Relaxed surfaces of KHTe2O6F2 (P1)

Miller indices refer to the conventional cell with roughly a = 4.9 Å, b = 5.3 Å, c = 6.4 Å, alpha = 87.0°, beta = 80.2°, gamma = 90.0°. A slab's termination, or an adsorbate's site, needn't be the most stable one. Unless it was free, the lattice is the bulk crystal's, which may come from another functional.

A (001) slab (8 F, 4 H, 4 K, 24 O and 8 Te atoms), relaxed in r2SCAN+rVV10 with the first 12 atoms held:
48
Lattice="7.0877 0 0 -0.5345 7.1511 0 0 0 28.4405" pbc="T T F"
F 2.905 1.467 12.838
F 0.286 2.318 12.774
F 6.181 5.043 12.838
F 3.562 5.893 12.774
K 1.056 0.052 14.22
K 4.333 3.628 14.22
H 4.405 0.889 15.605
H 0.594 4.464 15.605
O 5.9 0.417 15.75
O 3.459 1.262 15.729
O 2.089 3.992 15.75
O -0.352 4.837 15.729
K 1.439 1.079 8.027
H 4.681 2.211 9.148
H 0.984 5.676 9.245
O 6.228 1.667 9.299
O 3.712 2.478 9.271
O 2.354 5.247 9.307
O 0.007 6.081 9.308
O 1.533 1.594 10.528
O 4.804 5.158 10.5
O 3.862 0.255 10.635
O 0.06 3.823 10.65
Te 6.772 1.979 11.006
Te 2.971 5.548 10.991
Te 3.311 2.017 11.069
Te 6.574 5.59 11.054
O 6.595 0.166 11.702
O 2.792 3.735 11.702
O 5.055 2.406 11.785
O 1.244 5.965 11.794
O 1.233 0.349 16.94
O 4.512 3.926 16.967
O 6.837 2.592 17.083
O 3.039 6.161 17.091
Te 6.478 0.732 17.443
Te 2.661 4.313 17.438
Te 3 0.767 17.498
Te 6.299 4.366 17.517
O 2.494 2.496 18.148
O 5.745 6.075 18.134
O 4.751 1.156 18.221
O 0.957 4.739 18.237
F -0.032 1.096 19.212
F 3.271 4.635 19.228
F 2.623 0.257 19.293
F 5.888 3.789 19.291
K 4.047 2.408 20.391

A (001) slab (4 F, 2 H, 2 K, 12 O and 4 Te atoms), relaxed in r2SCAN+rVV10 with the first 10 atoms held:
24
Lattice="4.8498 0 0 0.0613 5.2255 0 0 0 27.0553" pbc="T T F"
F 3.009 3.87 11.389
F 1.806 1.15 11.453
K 4.098 0.744 12.835
H 1.219 2.647 14.22
O 1.583 1.698 14.344
O 0.556 4.068 14.364
O 3.756 0.67 15.557
O 3.169 3.297 15.696
Te 2.246 1.693 16.119
Te 4.784 4.278 16.058
H 0.049 1.873 7.711
O 0.427 0.967 7.92
O 4.355 3.424 7.938
O 2.669 0.058 9.147
O 2.068 2.677 9.24
Te 1.137 1.064 9.648
Te 3.676 3.669 9.61
O 0.278 4.756 10.347
O 4.54 2.118 10.422
O 1.315 0.158 16.826
O 0.786 2.74 16.889
F 4.108 4.481 17.925
F 2.875 1.793 18.028
K 0.311 1.346 18.946
